Relaxed structures: CdS0.1875Se0.625Te0.1875/CdSe on Hg0.5625Mg0.4375Se(001)

Each layer is strained to the substrate's lattice, and an alloy is one quasirandom cell.

Bulk CdS0.1875Se0.625Te0.1875, strained in its (001) plane (16 Cd, 3 S, 10 Se and 3 Te atoms), relaxed in r2SCAN+rVV10:
32
Lattice="8.573 0 0 0 8.573 0 0 0 12.5205" pbc="T T T"
Cd 4.365 4.284 0.692
Cd 8.487 4.386 0.772
Cd 4.234 0.002 0.879
Cd 0.059 8.492 0.959
S 2.16 0.004 2.4
Se 6.416 0.001 2.385
Te 2.159 4.284 2.4
Se 6.409 4.279 2.4
Cd 6.428 6.445 3.924
Cd 2.08 2 4.003
Cd 6.493 2.117 3.962
Cd 2.148 6.575 3.97
Se 4.3 2.08 5.467
S 8.56 2.078 5.479
Se 4.303 6.492 5.479
Se 8.559 6.482 5.491
Cd 8.5 4.216 6.881
Cd 4.367 4.289 6.911
Cd 0.048 0.056 7.063
Cd 4.232 8.568 7.103
Te 2.143 4.302 8.568
Se 6.435 4.306 8.556
S 2.138 8.555 8.559
Se 6.431 8.557 8.552
Cd 2.234 1.993 10.112
Cd 6.338 2.133 10.064
Cd 6.431 6.451 10.148
Cd 2.14 6.578 10.191
Se 4.302 2.083 11.745
Te 8.557 2.09 11.739
Se 4.3 6.49 11.739
Se 8.558 6.501 11.733

Bulk CdSe, strained in its (001) plane (CdSe), relaxed in r2SCAN+rVV10:
{"group": "I-4m2", "cell": {"a": 4.286, "c": 6.191}, "sites": [["Cd", "2a", 0, 0, 0], ["Se", "2d", 0, 0.5, 0.75]]}

A superlattice of the two layers (48 Cd, 5 S, 39 Se and 4 Te atoms), relaxed in r2SCAN:
96
Lattice="8.573 0 0 0 8.573 0 0 0 37.3535" pbc="T T T"
Cd 8.472 4.285 0.724
Cd 4.384 4.264 0.758
Cd 0.076 0.006 0.854
Cd 4.21 0.018 0.894
Se 6.446 0.023 2.33
S 2.126 0.026 2.384
Te 2.127 4.263 2.387
Se 6.443 4.258 2.416
Cd 6.454 6.469 3.878
Cd 2.122 6.573 3.931
Cd 2.076 2.003 4.016
Cd 6.494 2.091 3.97
Se 4.304 6.498 5.421
Se 4.3 2.08 5.469
S 8.557 2.073 5.494
Se 8.557 6.484 5.485
Cd 8.5 4.221 6.882
Cd 4.364 4.311 6.887
Cd 0.051 0.047 7.072
Cd 4.234 8.55 7.085
Se 6.427 4.312 8.549
Se 6.426 8.553 8.549
Te 2.15 4.306 8.565
S 2.147 8.55 8.557
Cd 2.236 1.992 10.11
Cd 6.344 2.136 10.056
Cd 6.432 6.45 10.15
Cd 2.141 6.577 10.198
Se 4.308 2.071 11.743
Te 8.558 2.085 11.743
Se 4.302 6.499 11.744
Se 8.557 6.513 11.74
Cd 4.354 4.28 13.194
Cd 8.497 4.391 13.289
Cd 4.249 0.002 13.419
Cd 0.045 8.495 13.506
S 2.164 0 14.933
Te 2.165 4.295 14.922
Se 6.403 4.287 14.895
Se 6.412 8.568 14.96
Cd 2.083 2.005 16.52
Cd 6.487 2.159 16.489
Cd 6.408 6.408 16.474
Cd 2.173 6.577 16.514
Se 4.294 2.119 17.996
S 8.564 2.119 17.991
Se 8.567 6.454 18.012
Se 4.301 6.457 18.065
Cd 8.546 0.065 19.514
Cd 0.016 4.221 19.456
Cd 4.271 4.264 19.546
Cd 4.313 0.027 19.607
Se 6.455 4.269 21.049
Se 2.117 0.015 21.079
Se 6.457 0.016 21.127
Se 2.117 4.269 21.074
Cd 2.135 2.142 22.649
Cd 2.126 6.427 22.61
Cd 6.446 6.402 22.619
Cd 6.436 2.17 22.658
Se 0.001 2.146 24.21
Se 4.283 2.146 24.193
Se 0.002 6.425 24.19
Se 4.284 6.426 24.155
Cd 4.284 4.298 25.732
Cd 4.287 8.56 25.726
Cd 8.572 8.565 25.746
Cd 0.001 4.292 25.753
Se 2.149 4.289 27.293
Se 6.423 4.289 27.293
Se 2.148 8.568 27.293
Se 6.423 8.569 27.293
Cd 2.143 2.144 28.841
Cd 6.429 2.142 28.843
Cd 2.144 6.426 28.849
Cd 6.428 6.429 28.85
Se 0 2.152 30.398
Se 4.285 2.152 30.396
Se 0 6.419 30.398
Se 4.285 6.42 30.402
Cd 4.268 0.001 31.933
Cd 0.018 8.57 31.935
Cd 4.298 4.284 31.966
Cd 8.562 4.287 31.97
Se 2.146 4.291 33.51
Se 6.427 4.29 33.54
Se 2.145 8.568 33.508
Se 6.427 8.567 33.457
Cd 6.429 2.1 35.038
Cd 2.146 2.147 35.055
Cd 2.155 6.425 35.073
Cd 6.413 6.47 35.058
Se 4.294 2.102 36.601
Se 8.566 2.109 36.589
Se 4.291 6.464 36.641
Se 8.564 6.468 36.602
